Relaxed surfaces of ThSc8Ge2S8 (C2)

Miller indices refer to the conventional cell with roughly a = 6.6 Å, b = 18.9 Å, c = 6.6 Å, beta = 109.5°. A slab's termination, or an adsorbate's site, needn't be the most stable one. Unless it was free, the lattice is the bulk crystal's, which may come from another functional.

A (151) slab (8 Ge, 32 S, 32 Sc and 4 Th atoms), relaxed in r2SCAN with the first 38 atoms held:
76
Lattice="10.6819 0 0 2.5516 13.3927 0 0 0 23.9282" pbc="T T F"
S 7.857 5.324 10.489
Sc 2.599 2.64 10.612
Sc 7.94 2.664 10.636
S 2.635 5.195 10.617
Sc 5.246 5.323 10.616
Th 2.552 7.986 10.601
Sc 7.893 8.027 10.642
S 10.464 8.097 10.622
S 2.629 0.024 10.694
Sc 5.293 0.046 10.697
S 7.957 0.043 10.675
Sc 10.634 0.078 10.729
S 5.277 2.719 10.668
S 10.603 2.696 10.691
S 5.321 8.007 10.712
Ge 2.536 10.825 10.669
Sc 5.198 10.758 10.694
Sc 10.539 10.77 10.706
Ge 7.861 10.732 10.761
S 2.563 2.641 13.167
S 10.666 0.036 13.346
S 8.024 2.512 13.296
Sc 10.634 2.64 13.295
Sc 2.599 5.344 13.32
Th 7.94 5.303 13.279
S 5.171 5.414 13.3
Ge 7.924 8.142 13.348
Sc 10.539 13.35 13.291
Sc 5.198 13.373 13.314
S 5.31 0.013 13.37
S 10.709 5.324 13.39
Ge 2.568 8.049 13.44
Sc 5.246 8.087 13.385
Sc 10.587 8.075 13.373
S 10.57 10.734 13.373
Sc 2.552 10.756 13.375
S 5.216 10.753 13.353
Sc 7.893 10.788 13.407
S 10.572 5.307 7.724
S 2.343 7.937 7.739
Ge 5.274 0.113 7.773
Ge 10.595 0.077 7.802
S 8.006 7.84 7.886
S 10.585 10.636 7.938
Th 7.775 10.661 7.943
S 2.583 2.732 7.966
S 7.924 2.709 7.978
S 5.226 5.267 7.958
S 5.052 10.854 7.993
Sc 2.593 5.303 8.148
Sc 7.868 5.275 8.092
Sc 2.501 10.793 8.076
Sc 2.576 0.095 8.168
Sc 7.95 0.087 8.164
Sc 5.254 2.714 8.17
Sc 10.593 2.699 8.211
Sc 10.536 7.881 8.154
Sc 7.976 2.632 15.812
Sc 5.192 10.673 15.806
Sc 10.635 10.76 15.82
Sc 7.943 13.379 15.801
Th 2.617 2.611 15.899
S 10.548 2.745 15.941
Sc 5.269 5.39 15.858
Sc 10.612 5.401 15.932
Sc 7.929 8.019 15.922
Sc 2.571 8.104 15.995
S 5.353 13.219 16.018
S 10.474 13.354 15.969
S 5.264 8.088 16.098
S 10.581 8.132 16.092
S 2.573 10.688 16.061
S 7.924 10.755 16.104
S 5.39 2.559 16.246
Ge 7.932 5.311 16.306
Ge 2.61 5.424 16.28

A (10-1) slab (8 Ge, 32 S, 32 Sc and 4 Th atoms), relaxed in r2SCAN:
76
Lattice="7.5829 0 0 0 18.9243 0 0 0 23.8266" pbc="T T F"
S 1.955 9.225 7.574
Ge 1.96 13.326 7.64
Ge 5.605 13.315 7.622
S 2.028 2.018 7.792
Th 0.011 11.267 7.817
S 1.849 5.667 7.933
S 5.678 5.701 7.912
S 5.58 9.259 7.857
S 1.969 17.102 7.942
S 5.615 17.072 7.919
S 5.587 1.995 7.952
Sc 3.778 11.311 7.955
Sc 7.564 15.209 7.99
Sc 3.78 15.26 8.028
Sc 7.525 3.791 8.149
Sc 3.845 18.909 8.072
Sc 3.81 3.847 8.179
Sc 3.738 7.481 8.223
Sc 7.576 7.507 8.217
S 3.814 11.355 10.419
Sc 1.862 13.267 10.426
Sc 5.66 13.292 10.439
Sc 5.663 9.408 10.54
S 7.503 11.349 10.54
S 3.745 15.153 10.548
S 7.564 15.16 10.513
Sc 1.842 17.008 10.546
Th 1.838 1.813 10.623
Sc 5.658 1.872 10.64
Sc 5.672 16.971 10.552
S 3.855 18.796 10.565
S 7.447 18.799 10.635
Ge 3.816 3.858 10.745
Ge 7.465 3.862 10.711
Sc 1.85 5.724 10.653
Sc 5.642 5.78 10.675
S 3.747 7.615 10.688
S 7.544 7.597 10.674
Ge 1.771 13.321 13.081
Ge 5.705 13.325 13.115
S 1.839 17.077 13.139
S 5.723 9.336 13.192
Th 3.748 11.275 13.203
Sc 7.512 11.334 13.187
Sc 3.737 15.186 13.174
Sc 7.528 15.242 13.151
S 5.626 17.06 13.153
S 5.667 1.887 13.287
S 1.842 5.691 13.279
S 5.606 5.698 13.313
Sc 3.745 7.546 13.281
Sc 7.497 7.509 13.274
S 1.731 9.334 13.261
Sc 7.507 18.87 13.287
S 1.773 1.893 13.407
Sc 3.725 3.804 13.4
Sc 7.51 3.83 13.388
Sc 1.777 13.309 15.647
Sc 1.848 16.943 15.603
Sc 5.594 16.969 15.61
Sc 5.644 13.253 15.677
Sc 5.605 5.747 15.836
Sc 1.806 5.798 15.799
Sc 1.741 9.447 15.754
Sc 1.809 1.849 15.871
S 3.618 7.64 15.885
S 7.554 7.61 15.908
S -0.001 11.457 15.874
S 3.738 15.129 15.894
S 7.492 15.164 15.914
Th 5.576 1.805 16.01
S 3.559 11.48 16.035
S 0.006 18.721 15.97
Ge 3.626 3.864 16.186
Ge 7.565 3.853 16.205
S 3.631 18.688 16.252

A (010) slab (4 Ge, 16 S, 16 Sc and 2 Th atoms), relaxed in r2SCAN with the first 15 atoms held:
38
Lattice="6.511 0 0 -2.1733 6.2198 0 0 0 32.6739" pbc="T T F"
Sc 3.255 0 13.536
Sc -1.087 3.11 13.503
S 1.1 1.564 13.599
S 3.238 4.656 13.599
S 4.344 1.664 15.312
S -0.007 4.556 15.312
Sc 2.169 3.11 15.402
Th 3.255 0 17.272
Sc -1.087 3.11 17.33
S 1.041 1.664 17.365
S 3.296 4.556 17.365
Sc 0 0 19.297
Ge 4.384 1.603 19.326
Sc 2.169 3.11 19.313
Ge -0.046 4.616 19.326
Th 0 0 7.842
S 4.253 1.617 7.901
S 0.085 4.603 7.901
Sc 2.169 3.11 8.162
Sc 3.255 0 9.836
Sc -1.087 3.11 9.829
Ge 1.073 1.54 9.887
Ge 3.265 4.68 9.887
S 4.334 1.55 11.719
S 0.004 4.67 11.719
Sc 0 0 11.798
Sc 2.169 3.11 11.768
Sc 3.255 0 21.16
S 1.082 1.546 21.232
Sc -1.087 3.11 21.197
S 3.256 4.673 21.232
S 4.32 1.533 23.042
S 0.017 4.686 23.042
Sc 2.169 3.11 23.145
Sc 0 0 23.163
Sc -1.087 3.11 24.556
S 0.913 1.683 24.84
S 3.425 4.537 24.84

A (131) slab (8 Ge, 32 S, 32 Sc and 4 Th atoms), relaxed in r2SCAN with the first 31 atoms held:
76
Lattice="10.6819 0 0 -2.7418 11.0396 0 0 0 28.1833" pbc="T T F"
Sc 5.246 10.337 11.83
Sc -0.095 10.365 11.848
S 2.568 10.41 11.894
S 7.924 10.427 11.865
S -0.078 7.833 12.521
S 5.276 7.819 12.545
Sc 7.94 7.84 12.542
Sc 2.599 7.88 12.565
Ge 2.631 5.298 13.149
Sc 5.293 5.239 13.19
Sc -0.048 5.253 13.199
Ge 7.956 5.231 13.261
Th 2.647 2.527 13.772
S -0.122 2.64 13.766
Sc 7.988 2.577 13.802
S 5.416 2.575 13.874
S 5.21 10.957 14.309
Sc 2.599 10.987 14.433
S -0.012 10.863 14.465
Sc -0.048 8.384 15.08
Sc 5.293 8.412 15.097
S 2.63 8.474 15.115
S 7.956 8.457 15.143
S -0.017 5.866 15.794
Sc 2.647 5.887 15.791
S 5.311 5.88 15.771
Sc 7.988 5.927 15.815
Sc 0 3.286 16.44
Sc 5.341 3.3 16.448
Ge 8.019 3.345 16.399
Ge 2.663 3.278 16.511
S 7.569 3.48 7.843
S 2.796 3.595 7.987
S 5.227 0.907 8.335
Sc 5.167 3.312 8.39
S -0.1 1.223 8.643
Sc 2.491 1.221 8.752
Sc 7.991 1.193 8.836
S 5.227 9.747 9.267
S -0.133 9.753 9.278
Sc 2.536 9.713 9.516
Sc 7.896 9.838 9.45
Ge 2.587 7.142 9.744
Ge 7.928 7.266 9.703
Sc -0.064 7.271 10.067
Sc 5.243 7.293 10.079
Th 7.984 4.544 10.42
Sc 2.592 4.59 10.449
S 5.184 4.625 10.541
S 0.046 4.566 10.577
S 2.575 1.862 11.089
Sc -0.052 1.94 11.189
S 7.995 1.807 11.255
Th 8.033 0.583 17.02
S 5.259 0.684 16.999
S 0.13 0.615 17.058
Sc 2.697 0.613 17.057
S -0.056 9.021 17.643
Sc 7.981 9.037 17.716
S 5.345 8.896 17.765
Sc 0.023 6.423 18.197
Sc 5.3 6.362 18.18
S 2.658 6.462 18.413
S 8.003 6.516 18.419
Sc 8.029 3.934 18.9
Sc 2.669 3.964 18.968
S 0.011 3.98 19.066
S 5.346 3.962 19.09
Sc 0.034 1.311 19.517
Sc 5.403 1.316 19.51
Ge 2.708 1.41 19.863
Ge 8.066 1.471 19.944
Sc 5.307 9.969 20.115
Th 0.085 9.735 20.247
S 7.922 9.778 20.279
S 2.783 9.945 20.588
